Relaxed crystal structures

Rb2PdF6 (P63mc), relaxed in r2SCAN+rVV10:
{"group": "P6_3mc", "cell": {"a": 5.902, "c": 9.536}, "sites": [["Rb", "2a", 0, 0, 0], ["Rb", "2b", "1/3", "2/3", 0.2302], ["Pd", "2b", "1/3", "2/3", 0.849], ["F", "6c", 0.1763, 0.8237, 0.7383], ["F", "6c", 0.4858, 0.5142, 0.9655]]}

LiSnF3 (R3m), relaxed in r2SCAN+rVV10:
{"group": "R3m", "cell": {"a": 5.648, "c": 7.002}, "sites": [["Li", "3a", 0, 0, 0], ["Sn", "3a", 0, 0, 0.4311], ["F", "9b", 0.1772, 0.8228, 0.8841]]}

LiSnF3 (P21/c), relaxed in r2SCAN+rVV10:
{"group": "P2_1/n", "cell": {"a": 5.098, "b": 7.768, "c": 7.103, "beta": 79.79}, "sites": [["Li", "4e", 0.2288, 0.0576, 0.0691], ["Sn", "4e", 0.7565, 0.3403, 0.0896], ["F", "4e", 0.5689, 0.102, 0.1269], ["F", "4e", 1.0351, 0.2345, 0.2327], ["F", "4e", 0.0192, 0.1358, 0.8782]]}

SrCuSF (P4/nmm), relaxed in r2SCAN+rVV10:
{"group": "P4/nmm", "origin": 2, "cell": {"a": 3.917, "c": 8.605}, "sites": [["Sr", "2c", 0.25, 0.25, 0.3304], ["Cu", "2a", 0.75, 0.25, 0], ["S", "2c", 0.25, 0.25, 0.8386], ["F", "2b", 0.75, 0.25, 0.5]]}

CaPtF6 (R-3), relaxed in r2SCAN+rVV10:
{"group": "R-3", "cell": {"a": 5.088, "c": 14.904}, "sites": [["Ca", "3a", 0, 0, 0], ["Pt", "3b", 0, 0, 0.5], ["F", "18f", 0.0342, 0.3531, 0.2439]]}

AgVOF4 (P21/c), relaxed in r2SCAN+rVV10:
{"group": "P2_1/c", "cell": {"a": 5.343, "b": 4.837, "c": 13.317, "beta": 98.77}, "sites": [["Ag", "4e", 0.1655, -0.0452, 0.4022], ["V", "4e", 0.3343, -0.0182, 0.1395], ["O", "4e", 0.1507, 0.693, 0.5576], ["F", "4e", 0.1109, 0.1531, 0.2081], ["F", "4e", 0.3636, 0.1939, 0.574], ["F", "4e", 0.3581, 0.1058, 0.8896], ["F", "4e", 0.3869, 0.763, 0.7445]]}

Na2Mg3F8 (Cmcm), relaxed in r2SCAN+rVV10:
{"group": "Cmcm", "cell": {"a": 3.898, "b": 19.829, "c": 7.645}, "sites": [["Na", "4c", 0.5, 0.0905, 0.25], ["Na", "4c", 0.5, 0.8894, 0.25], ["Mg", "4a", 0, 0, 0], ["Mg", "8f", 0, 0.1927, 0.0013], ["F", "8f", 0, 0.0966, 0.9489], ["F", "8f", 0, 0.2969, 0.006], ["F", "4b", 0, 0.5, 0], ["F", "4c", 0, 0.0231, 0.25], ["F", "4c", 0, 0.1703, 0.25], ["F", "4c", 0, 0.7984, 0.25]]}
